Relaxed structures: P63/mmc Mg(0001) on P63/mmc CaIn2P2(10-12)

18 cells of Mg(0001) on 2 of CaIn2P2(10-12), with [5-1-40] along [1-210]; the film is strained by +1.9% and −3.4% in the plane and +0.4% along its normal. The learned potential PET-MAD placed the film on the substrate, for up to three pairs of terminations. DFT then relaxed up to 6 Å on each side of the interface, with the rest of the substrate held and the rest of the film rigid, and the same atoms of each slab alone.

The interface (Ca28In56Mg90P56), relaxed in r2SCAN+rVV10:
230
Lattice="-8.0712 0 0 -4.0356 -18.7719 0 0 0 48" pbc="T T F"
P -6.048 -0.948 6.887
P -2.013 -0.948 6.887
In -8.077 -11.627 7.854
In -4.042 -11.627 7.854
P -10.094 -9.967 7.965
P -6.058 -9.967 7.965
In -8.071 -14.556 8.143
In -4.035 -14.556 8.143
In -8.067 -1.658 8.185
In -4.031 -1.658 8.185
Ca -10.089 -17.353 8.408
Ca -6.054 -17.353 8.408
Ca -8.075 -7.792 8.432
Ca -4.04 -7.792 8.432
P -6.057 -5.844 8.803
P -2.021 -5.844 8.803
In -8.075 -4.277 9.278
In -4.039 -4.277 9.278
P -10.091 -14.712 9.91
P -6.056 -14.712 9.91
P -8.07 -18.475 10.159
P -4.034 -18.475 10.159
In -10.089 -10.15 10.611
In -6.054 -10.15 10.611
P -8.072 -8.641 11.25
P -4.037 -8.641 11.25
Ca -8.072 -15.929 11.591
Ca -4.036 -15.929 11.591
In -10.089 -12.764 11.571
In -6.054 -12.764 11.571
Ca -6.055 -6.442 11.591
Ca -2.02 -6.442 11.591
In -6.053 -0.322 11.634
In -2.017 -0.322 11.634
P -8.072 -4.392 12.047
P -4.036 -4.392 12.047
In -6.053 -2.887 12.695
In -2.018 -2.887 12.695
P -8.071 -13.365 13.134
P -4.036 -13.365 13.134
P -10.089 -17.119 13.385
P -6.053 -17.119 13.385
In -8.071 -8.825 13.823
In -4.036 -8.825 13.823
P -6.053 -7.3 14.466
P -2.018 -7.3 14.466
In -8.071 -17.778 14.904
In -4.036 -17.778 14.904
Ca -10.089 -14.591 14.881
Ca -6.053 -14.591 14.881
In -8.071 -11.405 14.858
In -4.036 -11.405 14.858
Ca -8.071 -5.205 14.881
Ca -4.036 -5.205 14.881
P -6.053 -3.111 15.296
P -2.018 -3.111 15.296
In -8.071 -1.585 15.939
In -4.036 -1.585 15.939
P -10.089 -12.064 16.377
P -6.053 -12.064 16.377
P -8.071 -15.818 16.628
P -4.036 -15.818 16.628
In -6.053 -7.524 17.067
In -2.018 -7.524 17.067
P -8.071 -5.998 17.71
P -4.036 -5.998 17.71
In -10.089 -16.476 18.148
In -6.053 -16.476 18.148
Ca -8.071 -13.29 18.125
Ca -4.036 -13.29 18.125
In -10.089 -10.104 18.102
In -6.053 -10.104 18.102
Ca -6.053 -3.904 18.125
Ca -2.018 -3.904 18.125
P -8.071 -1.81 18.54
P -4.036 -1.81 18.54
In -6.053 -0.284 19.183
In -2.018 -0.284 19.183
P -8.071 -10.762 19.621
P -4.036 -10.762 19.621
P -10.089 -14.517 19.872
P -6.053 -14.517 19.872
In -8.071 -6.223 20.31
In -4.036 -6.223 20.31
P -6.053 -4.697 20.953
P -2.018 -4.697 20.953
In -8.071 -8.803 21.345
In -4.036 -8.803 21.345
In -8.071 -15.175 21.391
In -4.036 -15.175 21.391
Ca -10.089 -11.989 21.368
Ca -6.053 -11.989 21.368
Ca -8.071 -2.603 21.368
Ca -4.036 -2.603 21.368
P -6.053 -0.509 21.783
P -2.018 -0.509 21.783
In -8.071 -17.755 22.426
In -4.036 -17.755 22.426
P -10.089 -9.461 22.865
P -6.053 -9.461 22.865
P -8.071 -13.215 23.116
P -4.036 -13.215 23.116
In -6.053 -4.921 23.554
In -2.018 -4.921 23.554
P -8.07 -3.392 24.175
P -4.04 -3.384 24.182
In -6.018 -7.503 24.527
In -1.982 -7.507 24.523
Ca -8.066 -10.707 24.585
Ca -4.026 -10.698 24.582
Ca -6.065 -1.329 24.613
Ca -2.023 -1.325 24.609
In -10.087 -13.805 24.694
In -6.056 -13.841 24.666
P -8.073 -17.985 25.024
P -4.049 -17.967 25.021
In -10.085 -16.448 25.674
In -6.075 -16.441 25.741
P -8.034 -8.174 26.049
P -3.989 -8.165 26.054
P -6.035 -11.88 26.366
P -10.097 -11.8 26.391
In -8.1 -3.525 26.767
In -4.043 -3.488 26.791
In -7.882 -6.143 27.624
In -3.923 -6.104 27.59
P -2.016 -2.117 27.614
Ca -6.021 -9.382 27.689
P -6.086 -2.133 27.655
Ca -4.033 -0.087 27.722
Ca -0.061 -0.055 27.7
Ca -1.983 -9.207 27.787
In -4.018 -12.286 28.076
In -8.067 -12.103 28.068
In -4.045 -15.151 28.205
In -8.192 -15.022 28.175
P -10.129 -16.902 28.379
P -6.14 -16.802 28.575
P -5.851 -6.916 29.157
P -1.872 -6.523 29.204
Mg -6.699 -3.386 30.022
Mg -3.849 -2.444 30.648
Mg -6.107 -0.374 30.577
Mg -5.971 -11.958 30.68
Mg -3.103 -10.969 30.682
Mg -8.244 -10.069 30.68
Mg -1.604 -4.454 30.685
Mg -0.944 -1.498 30.693
Mg -4.344 -17.142 30.758
Mg -9.535 -16.078 30.836
Mg -6.546 -15.093 30.812
Mg -8.859 -13.101 30.825
Mg -7.219 -18.177 30.909
Mg -3.713 -13.963 30.945
Mg -5.401 -8.819 30.917
Mg -7.706 -6.731 30.875
Mg -4.536 -5.546 30.871
Mg -2.439 -8.068 31.067
Mg -5.746 -2.205 33.24
Mg -9.1 -17.858 33.41
Mg -6.163 -16.801 33.437
Mg -7.749 -11.632 33.391
Mg -4.848 -10.574 33.414
Mg -7.154 -8.484 33.434
Mg -6.447 -5.313 33.405
Mg -3.488 -4.256 33.4
Mg -8.63 -3.238 33.377
Mg -2.803 -1.174 33.427
Mg -7.965 -0.118 33.422
Mg -11.327 -15.773 33.464
Mg -8.421 -14.744 33.506
Mg -5.518 -13.687 33.452
Mg -10.661 -12.651 33.459
Mg -10.008 -9.573 33.541
Mg -4.235 -7.409 33.457
Mg -9.373 -6.362 33.471
Mg -7.302 -18.213 36.047
Mg -4.387 -17.17 36.047
Mg -9.544 -16.128 36.047
Mg -6.629 -15.085 36.047
Mg -3.715 -14.042 36.047
Mg -8.871 -12.999 36.047
Mg -5.957 -11.956 36.047
Mg -3.042 -10.913 36.047
Mg -8.198 -9.87 36.047
Mg -5.284 -8.827 36.047
Mg -2.369 -7.784 36.047
Mg -7.526 -6.742 36.047
Mg -4.611 -5.699 36.047
Mg -1.697 -4.656 36.047
Mg -6.853 -3.613 36.047
Mg -3.939 -2.57 36.047
Mg -1.024 -1.527 36.047
Mg -6.181 -0.484 36.047
Mg -9.096 -17.866 38.65
Mg -6.181 -16.823 38.65
Mg -11.338 -15.78 38.65
Mg -8.423 -14.737 38.65
Mg -5.509 -13.694 38.65
Mg -10.665 -12.651 38.65
Mg -7.751 -11.608 38.65
Mg -4.836 -10.566 38.65
Mg -9.993 -9.523 38.65
Mg -7.078 -8.48 38.65
Mg -4.164 -7.437 38.65
Mg -9.32 -6.394 38.65
Mg -6.406 -5.351 38.65
Mg -3.491 -4.308 38.65
Mg -8.648 -3.265 38.65
Mg -5.733 -2.223 38.65
Mg -2.818 -1.18 38.65
Mg -7.975 -0.137 38.65
Mg -7.297 -18.216 41.273
Mg -4.383 -17.173 41.273
Mg -9.539 -16.13 41.273
Mg -6.625 -15.087 41.273
Mg -3.71 -14.044 41.273
Mg -8.867 -13.001 41.273
Mg -5.952 -11.958 41.273
Mg -3.038 -10.915 41.273
Mg -8.194 -9.873 41.273
Mg -5.279 -8.83 41.273
Mg -2.365 -7.787 41.273
Mg -7.521 -6.744 41.273
Mg -4.607 -5.701 41.273
Mg -1.692 -4.658 41.273
Mg -6.849 -3.615 41.273
Mg -3.934 -2.572 41.273
Mg -1.02 -1.53 41.273
Mg -6.176 -0.487 41.273

The strained slab of P63/mmc Mg(0001) alone (Mg90), relaxed in r2SCAN+rVV10:
90
Lattice="-8.0712 0 0 -4.0356 -18.7719 0 0 0 24" pbc="T T F"
Mg -6.632 -17.809 6.738
Mg -3.717 -16.766 6.74
Mg -8.874 -15.723 6.74
Mg -5.959 -14.68 6.738
Mg -3.045 -13.637 6.739
Mg -8.201 -12.594 6.739
Mg -5.287 -11.551 6.739
Mg -2.372 -10.508 6.739
Mg -7.529 -9.466 6.739
Mg -4.614 -8.423 6.739
Mg -1.7 -7.38 6.739
Mg -6.856 -6.337 6.739
Mg -3.941 -5.294 6.74
Mg -1.027 -4.251 6.739
Mg -6.183 -3.208 6.74
Mg -3.269 -2.165 6.738
Mg -0.354 -1.122 6.742
Mg -5.511 -0.08 6.739
Mg -11.37 -18.494 9.406
Mg -8.456 -17.452 9.406
Mg -5.541 -16.409 9.405
Mg -10.697 -15.366 9.406
Mg -7.783 -14.323 9.406
Mg -4.868 -13.28 9.405
Mg -10.025 -12.237 9.405
Mg -7.11 -11.194 9.406
Mg -4.196 -10.152 9.405
Mg -9.353 -9.109 9.405
Mg -6.438 -8.066 9.405
Mg -3.523 -7.023 9.406
Mg -8.68 -5.98 9.405
Mg -5.765 -4.937 9.406
Mg -2.851 -3.894 9.406
Mg -8.007 -2.852 9.406
Mg -5.093 -1.808 9.406
Mg -2.178 -0.765 9.405
Mg -6.642 -17.806 11.999
Mg -3.728 -16.763 11.999
Mg -8.884 -15.72 11.999
Mg -5.97 -14.677 11.999
Mg -3.055 -13.635 11.999
Mg -8.212 -12.592 11.999
Mg -5.297 -11.549 11.999
Mg -2.383 -10.506 11.999
Mg -7.539 -9.463 11.999
Mg -4.624 -8.42 11.999
Mg -1.71 -7.377 11.999
Mg -6.867 -6.335 11.999
Mg -3.952 -5.292 11.999
Mg -1.037 -4.249 11.999
Mg -6.194 -3.206 11.999
Mg -3.279 -2.163 11.999
Mg -0.365 -1.12 11.999
Mg -5.521 -0.077 11.999
Mg -11.351 -18.502 14.602
Mg -8.437 -17.459 14.602
Mg -5.522 -16.416 14.602
Mg -10.679 -15.373 14.602
Mg -7.764 -14.33 14.602
Mg -4.849 -13.287 14.602
Mg -10.006 -12.244 14.602
Mg -7.091 -11.201 14.602
Mg -4.177 -10.159 14.602
Mg -9.333 -9.116 14.602
Mg -6.419 -8.073 14.602
Mg -3.504 -7.03 14.602
Mg -8.661 -5.987 14.602
Mg -5.746 -4.944 14.602
Mg -2.832 -3.901 14.602
Mg -7.988 -2.858 14.602
Mg -5.074 -1.815 14.602
Mg -2.159 -0.773 14.602
Mg -6.638 -17.809 17.225
Mg -3.723 -16.766 17.225
Mg -8.88 -15.723 17.225
Mg -5.965 -14.68 17.225
Mg -3.051 -13.637 17.225
Mg -8.207 -12.594 17.225
Mg -5.293 -11.551 17.225
Mg -2.378 -10.508 17.225
Mg -7.535 -9.466 17.225
Mg -4.62 -8.423 17.225
Mg -1.706 -7.38 17.225
Mg -6.862 -6.337 17.225
Mg -3.947 -5.294 17.225
Mg -1.033 -4.251 17.225
Mg -6.189 -3.208 17.225
Mg -3.275 -2.166 17.225
Mg -0.36 -1.123 17.225
Mg -5.517 -0.08 17.225

The interface (Ca28In56Mg90P56), relaxed in r2SCAN+rVV10:
230
Lattice="-8.0712 0 0 -4.0356 -18.7719 0 0 0 48" pbc="T T F"
P -8.066 -16.125 6.611
P -4.031 -16.125 6.611
In -8.076 -11.524 7.882
In -4.04 -11.524 7.882
P -10.094 -9.91 8.016
P -6.058 -9.91 8.016
In -8.071 -14.303 8.28
In -4.035 -14.303 8.28
Ca -10.084 -17.137 8.359
Ca -6.048 -17.137 8.359
Ca -8.078 -7.825 8.501
Ca -4.042 -7.825 8.501
In -7.993 -1.641 8.533
In -3.957 -1.641 8.533
P -6.062 -5.837 8.838
P -2.026 -5.837 8.838
In -8.082 -4.384 9.439
In -4.046 -4.384 9.439
P -10.088 -14.662 9.959
P -6.052 -14.662 9.959
P -8.069 -18.425 10.206
P -4.033 -18.425 10.206
In -10.091 -10.143 10.675
In -6.055 -10.143 10.675
P -8.074 -8.623 11.305
P -4.038 -8.623 11.305
Ca -8.07 -15.889 11.663
Ca -4.034 -15.889 11.663
In -10.09 -12.739 11.659
In -6.054 -12.739 11.659
Ca -6.057 -6.492 11.677
Ca -2.022 -6.492 11.677
In -6.051 -0.317 11.718
In -2.015 -0.317 11.718
P -8.073 -4.403 12.113
P -4.037 -4.403 12.113
In -6.053 -2.887 12.761
In -2.018 -2.887 12.761
P -8.071 -13.365 13.199
P -4.036 -13.365 13.199
P -10.089 -17.119 13.45
P -6.053 -17.119 13.45
In -8.071 -8.825 13.888
In -4.036 -8.825 13.888
P -6.053 -7.3 14.531
P -2.018 -7.3 14.531
Ca -10.089 -14.591 14.946
Ca -6.053 -14.591 14.946
In -8.071 -11.405 14.923
In -4.036 -11.405 14.923
Ca -8.071 -5.205 14.946
Ca -4.036 -5.205 14.946
In -8.071 -17.778 14.969
In -4.036 -17.778 14.969
P -6.053 -3.111 15.361
P -2.018 -3.111 15.361
In -8.071 -1.585 16.004
In -4.036 -1.585 16.004
P -10.089 -12.064 16.442
P -6.053 -12.064 16.442
P -8.071 -15.818 16.694
P -4.036 -15.818 16.694
In -6.053 -7.524 17.132
In -2.018 -7.524 17.132
P -8.071 -5.998 17.775
P -4.036 -5.998 17.775
In -10.089 -16.476 18.213
In -6.053 -16.476 18.213
Ca -8.071 -13.29 18.19
Ca -4.036 -13.29 18.19
In -10.089 -10.104 18.167
In -6.053 -10.104 18.167
Ca -6.053 -3.904 18.19
Ca -2.018 -3.904 18.19
P -8.071 -1.81 18.605
P -4.036 -1.81 18.605
In -6.053 -0.284 19.248
In -2.018 -0.284 19.248
P -8.071 -10.762 19.686
P -4.036 -10.762 19.686
P -10.089 -14.517 19.937
P -6.053 -14.517 19.937
In -8.071 -6.223 20.375
In -4.036 -6.223 20.375
P -6.053 -4.697 21.018
P -2.018 -4.697 21.018
Ca -10.089 -11.989 21.433
Ca -6.053 -11.989 21.433
In -8.071 -8.803 21.41
In -4.036 -8.803 21.41
Ca -8.071 -2.603 21.433
Ca -4.036 -2.603 21.433
In -8.071 -15.175 21.457
In -4.036 -15.175 21.457
P -6.053 -0.509 21.849
P -2.018 -0.509 21.849
In -8.071 -17.755 22.492
In -4.036 -17.755 22.492
P -10.089 -9.461 22.93
P -6.053 -9.461 22.93
P -8.071 -13.215 23.181
P -4.036 -13.215 23.181
In -6.053 -4.921 23.619
In -2.018 -4.921 23.619
P -8.089 -3.429 24.303
P -4.04 -3.436 24.296
Ca -8.059 -10.618 24.611
Ca -4.026 -10.617 24.613
In -10.091 -13.913 24.659
In -6.047 -13.908 24.653
In -6.035 -7.475 24.714
In -2.018 -7.491 24.689
Ca -6.075 -1.382 24.692
Ca -2.04 -1.362 24.716
P -8.111 -17.996 25.055
P -4.042 -18.03 25.097
In -6.067 -16.506 25.678
In -10.13 -16.48 25.778
P -8.061 -8.124 26.234
P -10.069 -11.853 26.273
P -6.019 -11.859 26.284
P -4.021 -8.131 26.26
In -4.053 -3.754 26.935
In -8.168 -3.683 26.955
In -8.043 -12.637 27.636
P -6.09 -2.194 27.567
P -2.114 -2.101 27.628
In -3.994 -12.549 27.732
Ca -4.092 -0.033 27.739
Ca -10.029 -9.437 27.867
Ca -6.055 -9.409 27.876
Ca -0.024 -0.107 27.912
In -8.584 -6.262 28.1
In -3.671 -6.317 28.214
P -6.052 -16.729 28.291
P -10.1 -16.75 28.432
In -8.045 -15.146 28.774
In -4.053 -15.122 28.798
P -3.982 -10.598 29.527
P -7.969 -10.924 29.642
Mg -6.058 -2.991 30.011
Mg -2.895 -2.132 30.166
Mg -6.615 -6.193 30.444
Mg -6.541 -17.869 30.792
Mg -1.662 -7.077 30.76
Mg -4.444 -8.347 30.863
Mg -5.714 -11.557 31.017
Mg -3.85 -4.974 30.977
Mg -5.355 -0.104 30.976
Mg -8.38 -12.97 31.104
Mg -10.137 -10.55 31.127
Mg -8.832 -4.132 31.078
Mg -3.68 -16.866 31.186
Mg -6.001 -14.817 31.201
Mg -3.237 -13.603 31.205
Mg -7.49 -8.987 31.161
Mg -8.221 -1.159 31.282
Mg -8.948 -15.858 31.379
Mg -5.769 -4.901 33.468
Mg -5.082 -1.869 33.527
Mg -4.232 -10.135 33.635
Mg -9.373 -9.014 33.647
Mg -3.495 -6.941 33.561
Mg -8.635 -5.959 33.61
Mg -2.795 -3.847 33.646
Mg -2.172 -0.802 33.581
Mg -8.417 -17.532 33.749
Mg -5.552 -16.461 33.69
Mg -4.945 -13.241 33.705
Mg -10.062 -12.239 33.698
Mg -7.193 -11.124 33.705
Mg -6.36 -7.983 33.666
Mg -11.311 -18.498 33.784
Mg -10.741 -15.366 33.765
Mg -7.792 -14.327 33.82
Mg -7.975 -2.858 33.795
Mg -6.637 -17.792 36.295
Mg -3.723 -16.749 36.295
Mg -8.879 -15.706 36.295
Mg -5.965 -14.664 36.295
Mg -3.05 -13.621 36.295
Mg -8.207 -12.578 36.295
Mg -5.292 -11.535 36.295
Mg -2.377 -10.492 36.295
Mg -7.534 -9.449 36.295
Mg -4.619 -8.406 36.295
Mg -1.705 -7.363 36.295
Mg -6.861 -6.32 36.295
Mg -3.947 -5.278 36.295
Mg -1.032 -4.235 36.295
Mg -6.189 -3.192 36.295
Mg -3.274 -2.149 36.295
Mg -0.359 -1.106 36.295
Mg -5.516 -0.063 36.295
Mg -11.346 -18.488 38.898
Mg -8.431 -17.445 38.898
Mg -5.517 -16.402 38.898
Mg -10.673 -15.359 38.898
Mg -7.759 -14.316 38.898
Mg -4.844 -13.273 38.898
Mg -10.001 -12.23 38.898
Mg -7.086 -11.187 38.898
Mg -4.172 -10.145 38.898
Mg -9.328 -9.102 38.898
Mg -6.414 -8.059 38.898
Mg -3.499 -7.016 38.898
Mg -8.656 -5.973 38.898
Mg -5.741 -4.93 38.898
Mg -2.826 -3.887 38.898
Mg -7.983 -2.844 38.898
Mg -5.068 -1.802 38.898
Mg -2.154 -0.759 38.898
Mg -6.633 -17.795 41.521
Mg -3.718 -16.752 41.521
Mg -8.875 -15.709 41.521
Mg -5.96 -14.666 41.521
Mg -3.046 -13.623 41.521
Mg -8.202 -12.58 41.521
Mg -5.287 -11.537 41.521
Mg -2.373 -10.495 41.521
Mg -7.529 -9.452 41.521
Mg -4.615 -8.409 41.521
Mg -1.7 -7.366 41.521
Mg -6.857 -6.323 41.521
Mg -3.942 -5.28 41.521
Mg -1.028 -4.237 41.521
Mg -6.184 -3.194 41.521
Mg -3.27 -2.151 41.521
Mg -0.355 -1.109 41.521
Mg -5.512 -0.066 41.521
